Relaxed structures: P6/mmm NbB2(10-11) on Pm-3m Ca3SnO(110)

8 cells of NbB2(10-11) on 3 of Ca3SnO(110), with [10-1-2] along [1-11]; the film is strained by −2.4% and −5.0% in the plane and +1.6% along its normal. The learned potential PET-MAD placed the film on the substrate, for up to three pairs of terminations. DFT then relaxed up to 6 Å on each side of the interface, with the rest of the substrate held and the rest of the film rigid, and the same atoms of each slab alone.

The interface (96 B, 63 Ca, 48 Nb, 21 O and 21 Sn atoms), relaxed in r2SCAN+rVV10:
249
Lattice="4.8088 6.8006 0 -9.6175 6.8006 0 0 0 50.4" pbc="T T F"
Ca -7.22 5.445 7.039
Ca -2.411 5.445 7.039
Ca 2.397 5.445 7.039
Ca -0.003 3.309 8.348
Ca -4.812 10.11 8.348
Ca -0.003 10.11 8.348
O -2.411 3.603 8.392
O 2.398 3.603 8.392
Sn -4.813 6.731 8.444
Sn -0.004 6.731 8.444
O -2.411 10.403 8.392
Sn -4.813 13.532 8.444
Ca -7.214 8.42 9.88
Ca -2.405 8.42 9.88
Ca 2.404 8.42 9.88
Ca -2.405 5.021 10.223
Ca 2.404 5.021 10.223
Ca -2.405 11.822 10.223
Ca -0.001 0.031 11.785
Sn -0.003 3.364 11.803
O -7.216 6.799 11.815
Ca -4.81 6.832 11.785
O -2.407 6.799 11.815
Ca -0.001 6.832 11.785
O 2.401 6.799 11.815
Sn -4.811 10.164 11.803
Sn -0.003 10.164 11.803
Ca -2.404 1.7 13.474
Ca -7.213 5.1 13.474
Ca -2.404 5.101 13.474
Ca 2.404 5.1 13.474
Ca -7.213 8.501 13.474
Ca -2.404 8.501 13.474
Sn 0 0 15.174
Ca -4.809 3.4 15.174
O -2.404 3.4 15.174
Ca 0 3.4 15.174
O 2.404 3.4 15.174
Sn -4.809 6.801 15.174
Sn 0 6.801 15.174
Ca -4.809 10.201 15.174
O -2.404 10.201 15.174
Ca -2.404 1.7 16.874
Ca -7.213 5.1 16.874
Ca -2.404 5.101 16.874
Ca 2.404 5.1 16.874
Ca -7.213 8.501 16.874
Ca -2.404 8.501 16.874
Ca 0 0 18.575
Sn -4.809 3.4 18.575
Sn 0 3.4 18.575
O -7.213 6.801 18.575
Ca -4.809 6.801 18.575
O -2.404 6.801 18.575
Ca 0 6.801 18.575
O 2.404 6.801 18.575
Sn -4.809 10.201 18.575
Ca -2.404 1.7 20.275
Ca -7.213 5.101 20.275
Ca -2.404 5.101 20.275
Ca 2.404 5.1 20.275
Ca -7.213 8.501 20.275
Ca -2.404 8.501 20.275
Sn 0 0 21.975
Ca -4.809 3.4 21.975
O -2.404 3.4 21.975
Ca 0 3.4 21.975
O 2.404 3.4 21.975
Sn -4.809 6.801 21.975
Sn 0 6.801 21.975
Ca -4.809 10.201 21.975
O -2.404 10.201 21.975
Ca -2.404 1.7 23.675
Ca -7.213 5.1 23.675
Ca -2.404 5.101 23.675
Ca 2.404 5.1 23.675
Ca -7.213 8.501 23.675
Ca -2.404 8.501 23.675
Ca -0.015 0.102 25.313
Sn 0.037 3.449 25.312
O -7.202 6.794 25.307
O 2.403 6.781 25.276
Sn -4.807 10.151 25.308
Ca -4.822 6.78 25.379
O -2.391 6.809 25.388
Ca 0.049 6.874 25.408
Sn -0.001 10.184 25.375
Ca -2.311 5.016 26.984
Ca 2.502 5.094 26.955
Ca -2.51 11.756 26.967
Ca -7.177 8.586 27.125
Ca -2.462 8.454 27.253
Ca -2.384 1.917 27.517
Sn 0.109 0.283 28.431
O -7.042 10.429 28.648
O -1.918 3.708 28.73
O -2.698 10.219 28.73
Sn -4.982 6.451 28.75
Sn 0.153 6.921 28.985
Ca 0.282 3.431 29.343
Ca -4.955 9.636 29.288
Ca -0.613 9.937 29.725
Ca 2.923 5.597 29.997
Ca -2.886 12.123 30.017
Ca -2.337 5.447 30.051
B 1.817 3.599 32.099
B -0.629 5.26 32.181
B -3.011 6.984 32.193
B 2.991 7.812 32.153
B -5.392 8.69 32.154
B 0.612 9.541 32.17
B -1.805 11.226 32.191
B -4.227 12.911 32.156
Nb 0.417 1.6 32.532
B 0.253 3.919 32.544
Nb -0.776 7.576 32.526
Nb -1.984 3.308 32.605
Nb -4.405 5.052 32.58
Nb 1.574 5.884 32.62
B 3.841 6.476 32.64
Nb -6.766 6.759 32.617
B 1.457 8.191 32.626
B -6.955 9.052 32.557
Nb -3.183 9.279 32.604
B -0.943 9.886 32.628
Nb -5.564 10.965 32.614
B -2.158 5.642 32.713
B -4.55 7.357 32.655
B -3.345 11.602 32.703
B -0.367 3.044 34.239
B -7.586 8.16 34.249
B -2.781 4.754 34.258
B 3.227 5.607 34.258
B -5.179 6.465 34.273
B 0.822 7.311 34.262
B -1.565 9 34.251
B -3.973 10.706 34.269
Nb 1.85 3.66 34.596
Nb -0.552 5.362 34.613
Nb -2.936 7.063 34.622
Nb 3.063 7.908 34.614
Nb -5.352 8.764 34.643
Nb 0.655 9.619 34.61
Nb -1.738 11.318 34.601
Nb -4.143 13.021 34.61
B 0.5 1.736 34.94
B -1.898 3.439 34.949
B -0.699 7.692 34.95
B -5.513 11.091 34.947
B -4.308 5.144 34.962
B 1.7 5.994 34.964
B -6.708 6.852 34.967
B -3.098 9.394 34.952
B -0.148 0.825 36.359
B -2.55 2.524 36.356
B -4.956 4.223 36.361
B 1.056 5.072 36.359
B -7.361 5.922 36.36
B -1.348 6.772 36.362
B -3.752 8.478 36.365
B -6.161 10.178 36.36
Nb -0.301 3.156 36.736
Nb -2.705 4.853 36.742
Nb 3.306 5.709 36.744
Nb -5.11 6.558 36.746
Nb 0.902 7.407 36.741
Nb -7.514 8.262 36.742
Nb -1.502 9.109 36.742
Nb -3.906 10.809 36.737
B -1.659 1.236 37.093
B -4.063 2.936 37.093
B 1.948 3.786 37.093
B -6.467 4.637 37.093
B -0.457 5.487 37.093
B -8.872 6.337 37.093
B -2.861 7.187 37.093
B -5.265 8.887 37.093
B 1.311 2.886 38.503
B -1.094 4.586 38.503
B -3.498 6.286 38.503
B 2.513 7.136 38.503
B -5.902 7.986 38.503
B 0.109 8.836 38.503
B -2.296 10.537 38.503
B -4.7 12.237 38.503
Nb -0.04 0.975 38.856
Nb -2.445 2.675 38.856
Nb -4.849 4.375 38.856
Nb 1.162 5.225 38.856
Nb -7.253 6.075 38.856
Nb -1.242 6.925 38.856
Nb -3.647 8.625 38.856
Nb -6.051 10.326 38.856
B -0.197 3.304 39.215
B -2.601 5.004 39.215
B 3.41 5.854 39.215
B -5.005 6.704 39.215
B 1.006 7.554 39.215
B -7.41 8.404 39.215
B -1.399 9.254 39.215
B -3.803 10.955 39.215
B -0.836 2.398 40.62
B -3.241 4.098 40.62
B 2.77 4.948 40.62
B -5.645 5.798 40.62
B 0.366 6.648 40.62
B -8.049 7.498 40.62
B -2.038 8.349 40.62
B -4.443 10.049 40.62
Nb 1.416 3.032 40.967
Nb -0.988 4.732 40.967
Nb -3.393 6.433 40.967
Nb 2.618 7.283 40.967
Nb -5.797 8.133 40.967
Nb 0.214 8.983 40.967
Nb -2.19 10.683 40.967
Nb -4.595 12.383 40.967
B 0.044 1.091 41.324
B -2.361 2.791 41.324
B -4.765 4.492 41.324
B 1.246 5.342 41.324
B -7.169 6.192 41.324
B -1.158 7.042 41.324
B -3.563 8.742 41.324
B -5.967 10.442 41.324
Nb -0.729 2.547 42.988
Nb -3.134 4.247 42.988
B 0.631 4.474 42.961
Nb 2.877 5.097 42.988
Nb -5.538 5.947 42.988
B -1.773 6.175 42.961
Nb 0.473 6.797 42.988
B 4.238 7.025 42.961
Nb -7.942 7.647 42.988
B -4.178 7.875 42.961
Nb -1.931 8.497 42.988
B 1.833 8.725 42.961
B -6.582 9.575 42.961
Nb -4.336 10.197 42.988
B -0.571 10.425 42.961
B -2.975 12.125 42.961
B 1.48 3.123 43.412
B -0.924 4.823 43.412
B -3.329 6.523 43.412
B 2.682 7.373 43.412
B -5.733 8.223 43.412
B 0.278 9.073 43.412
B -2.126 10.774 43.412
B -4.531 12.474 43.412

The strained slab of P6/mmm NbB2(10-11) alone (96 B and 48 Nb atoms), relaxed in r2SCAN+rVV10:
144
Lattice="4.8088 6.8006 0 -9.6175 6.8006 0 0 0 25.6" pbc="T T F"
B 1.846 3.626 7.175
B -0.558 5.326 7.175
B -2.963 7.027 7.175
B 3.048 7.877 7.175
B -5.367 8.727 7.175
B 0.644 9.577 7.175
B -1.76 11.277 7.175
B -4.165 12.977 7.175
Nb 0.457 1.661 7.602
Nb -1.947 3.362 7.602
B 0.289 3.974 7.574
Nb -4.352 5.062 7.602
B -2.116 5.674 7.574
Nb 1.659 5.912 7.602
B 3.895 6.524 7.574
Nb -6.756 6.762 7.602
B -4.52 7.374 7.574
Nb -0.745 7.612 7.602
B 1.491 8.224 7.574
B -6.924 9.074 7.574
Nb -3.15 9.312 7.602
B -0.913 9.924 7.574
Nb -5.554 11.012 7.602
B -3.318 11.624 7.574
B -0.33 3.099 9.261
B -2.734 4.8 9.261
B 3.277 5.65 9.261
B -5.138 6.5 9.261
B 0.873 7.35 9.261
B -7.543 8.2 9.261
B -1.532 9.05 9.261
B -3.936 10.75 9.261
Nb 1.9 3.703 9.621
Nb -0.504 5.403 9.621
Nb -2.908 7.103 9.621
Nb 3.102 7.953 9.621
Nb -5.313 8.803 9.621
Nb 0.698 9.653 9.621
Nb -1.706 11.353 9.621
Nb -4.111 13.053 9.621
B 0.542 1.782 9.957
B -1.862 3.482 9.957
B -4.266 5.183 9.957
B 1.745 6.033 9.957
B -6.671 6.883 9.957
B -0.66 7.733 9.957
B -3.064 9.433 9.957
B -5.468 11.133 9.957
B -0.106 0.865 11.362
B -2.51 2.565 11.362
B -4.915 4.265 11.362
B 1.096 5.115 11.362
B -7.319 5.966 11.362
B -1.308 6.816 11.362
B -3.713 8.516 11.362
B -6.117 10.216 11.362
Nb -0.264 3.192 11.743
Nb -2.668 4.893 11.743
Nb 3.343 5.743 11.743
Nb -5.072 6.593 11.743
Nb 0.938 7.443 11.743
Nb -7.477 8.293 11.743
Nb -1.466 9.143 11.743
Nb -3.87 10.843 11.743
B -1.618 1.276 12.095
B -4.023 2.977 12.095
B 1.988 3.827 12.095
B -6.427 4.677 12.095
B -0.416 5.527 12.095
B -8.832 6.377 12.095
B -2.821 7.227 12.095
B -5.225 8.927 12.095
B 1.351 2.926 13.506
B -1.053 4.626 13.506
B -3.458 6.326 13.506
B 2.553 7.176 13.506
B -5.862 8.027 13.506
B 0.149 8.877 13.506
B -2.255 10.577 13.506
B -4.66 12.277 13.506
Nb 0 1.015 13.858
Nb -2.404 2.715 13.858
Nb -4.809 4.415 13.858
Nb 1.202 5.265 13.858
Nb -7.213 6.115 13.858
Nb -1.202 6.965 13.858
Nb -3.607 8.666 13.858
Nb -6.011 10.366 13.858
B -0.156 3.344 14.217
B -2.561 5.044 14.217
B 3.45 5.894 14.217
B -4.965 6.744 14.217
B 1.046 7.594 14.217
B -7.37 8.444 14.217
B -1.359 9.295 14.217
B -3.763 10.995 14.217
B -0.796 2.438 15.623
B -3.2 4.138 15.623
B 2.811 4.988 15.623
B -5.605 5.839 15.623
B 0.406 6.689 15.623
B -8.009 7.539 15.623
B -1.998 8.389 15.623
B -4.403 10.089 15.623
Nb 1.456 3.072 15.969
Nb -0.948 4.773 15.969
Nb -3.352 6.473 15.969
Nb 2.659 7.323 15.969
Nb -5.757 8.173 15.969
Nb 0.254 9.023 15.969
Nb -2.15 10.723 15.969
Nb -4.555 12.423 15.969
B 0.084 1.132 16.326
B -2.32 2.832 16.326
B -4.725 4.532 16.326
B 1.286 5.382 16.326
B -7.129 6.232 16.326
B -1.118 7.082 16.326
B -3.523 8.782 16.326
B -5.927 10.482 16.326
Nb -0.689 2.587 17.99
Nb -3.093 4.287 17.99
B 0.671 4.515 17.963
Nb 2.917 5.137 17.99
Nb -5.498 5.987 17.99
B -1.733 6.215 17.963
Nb 0.513 6.837 17.99
B 4.278 7.065 17.963
Nb -7.902 7.688 17.99
B -4.137 7.915 17.963
Nb -1.891 8.538 17.99
B 1.873 8.765 17.963
B -6.542 9.615 17.963
Nb -4.296 10.238 17.99
B -0.531 10.465 17.963
B -2.935 12.165 17.963
B 1.52 3.163 18.415
B -0.884 4.863 18.415
B -3.288 6.564 18.415
B 2.723 7.414 18.415
B -5.693 8.264 18.415
B 0.318 9.114 18.415
B -2.086 10.814 18.415
B -4.491 12.514 18.415
